Relaxed structures from a DFT study of the reaction CH3* → CH2* + H* (decomposition of an adsorbed fragment; the group's H moves to a surface C atom that is bonded to its site) at the two atoms of one dimer (C-CH3 and bare C) on otherwise H-covered diamond(001)-2×1

They can include metastable forms and reference structures, such as a clean host or a free molecule. Learned potentials proposed many of the starting structures, and made any amorphous part.

A slab (C113H33, net moment 1 μB), relaxed in r2SCAN+rVV10 with the first 48 atoms held:
146
Lattice="10.0618 0 0 0 10.0618 0 0 0 20" pbc="T T F"
H 0 2.59 6
H 2.515 2.59 6
H 5.031 2.59 6
H 7.546 2.59 6
H 0 4.957 6
H 2.515 4.957 6
H 5.031 4.957 6
H 7.546 4.957 6
H 0 7.62 6
H 2.515 7.62 6
H 5.031 7.62 6
H 7.546 7.62 6
H 0 9.988 6
H 2.515 9.988 6
H 5.031 9.988 6
H 7.546 9.988 6
C 0 2.973 7.01
C 2.515 2.973 7.01
C 5.031 2.973 7.01
C 7.546 2.973 7.01
C 0 4.573 7.01
C 2.515 4.573 7.01
C 5.031 4.573 7.01
C 7.546 4.573 7.01
C 0 8.004 7.01
C 2.515 8.004 7.01
C 5.031 8.004 7.01
C 7.546 8.004 7.01
C 0 9.604 7.01
C 2.515 9.604 7.01
C 5.031 9.604 7.01
C 7.546 9.604 7.01
C 1.258 0 7.785
C 3.773 0 7.785
C 6.289 0 7.785
C 8.804 0 7.785
C 1.258 2.515 7.785
C 3.773 2.515 7.785
C 6.289 2.515 7.785
C 8.804 2.515 7.785
C 1.258 5.031 7.785
C 3.773 5.031 7.785
C 6.289 5.031 7.785
C 8.804 5.031 7.785
C 1.258 7.546 7.785
C 3.773 7.546 7.785
C 6.289 7.546 7.785
C 8.804 7.546 7.785
C 1.265 1.258 8.623
C 3.765 1.258 8.623
C 6.296 1.258 8.622
C 8.797 1.258 8.622
C 1.266 6.288 8.623
C 3.765 6.288 8.623
C 6.296 6.288 8.622
C 8.797 6.289 8.622
C 1.268 3.773 8.784
C 3.762 3.773 8.784
C 6.297 3.773 8.784
C 8.795 3.773 8.782
C 1.268 8.804 8.782
C 3.764 8.804 8.781
C 6.3 8.804 8.78
C 8.795 8.804 8.782
C 0 1.258 9.497
C 5.031 1.257 9.498
C 0 6.289 9.497
C 5.031 6.289 9.498
C 2.515 1.258 9.601
C 7.547 1.257 9.596
C 0 3.773 9.586
C 5.028 3.773 9.589
C 2.516 6.288 9.6
C 7.547 6.289 9.596
C 0.001 8.804 9.586
C 5.033 8.804 9.582
C 2.516 3.773 9.692
C 7.547 3.773 9.686
C 2.515 8.804 9.686
C 7.547 8.804 9.685
C 0.001 0.015 10.392
C 5.034 0.013 10.389
C -0.001 2.5 10.392
C 5.024 2.501 10.396
C -0.001 5.046 10.392
C 5.024 5.046 10.396
C 0.001 7.532 10.392
C 5.033 7.533 10.388
C 2.516 0.012 10.571
C 7.548 0.012 10.57
C 2.514 2.504 10.581
C 7.549 2.501 10.569
C 2.515 5.042 10.581
C 7.549 5.045 10.569
C 2.516 7.534 10.571
C 7.548 7.534 10.57
C 1.169 0.014 11.383
C 3.866 0.011 11.375
C 6.202 0.014 11.38
C 8.893 0.014 11.382
C 1.164 2.502 11.386
C 3.861 2.499 11.398
C 6.212 2.502 11.389
C 8.891 2.5 11.379
C 1.165 5.044 11.386
C 3.862 5.048 11.397
C 6.212 5.045 11.388
C 8.891 5.046 11.378
C 1.169 7.532 11.384
C 3.866 7.535 11.375
C 6.202 7.533 11.379
C 8.893 7.532 11.382
C 5.825 3.773 12.1
C 4.224 1.245 12.203
C 0.809 1.258 12.208
C 5.845 1.253 12.209
C 9.248 1.258 12.206
C 0.797 3.773 12.181
C 4.233 3.774 12.228
C 9.239 3.773 12.174
C 0.809 6.289 12.208
C 4.225 6.301 12.203
C 5.845 6.294 12.209
C 9.248 6.288 12.206
C 0.813 8.804 12.18
C 4.22 8.804 12.173
C 5.846 8.804 12.176
C 9.248 8.804 12.179
H 3.797 1.207 13.206
H 1.242 1.256 13.214
H 6.275 1.25 13.214
H 8.81 1.259 13.209
H 1.2 3.772 13.194
H 8.804 3.773 13.178
H 1.241 6.29 13.215
H 3.796 6.336 13.206
H 6.276 6.297 13.214
H 8.81 6.286 13.209
H 1.236 8.804 13.189
H 3.793 8.804 13.181
H 6.269 8.804 13.186
H 8.824 8.804 13.188
C 3.732 3.781 13.682
H 3.148 2.893 13.921
H 3.095 4.638 13.893
H 4.569 3.818 14.382
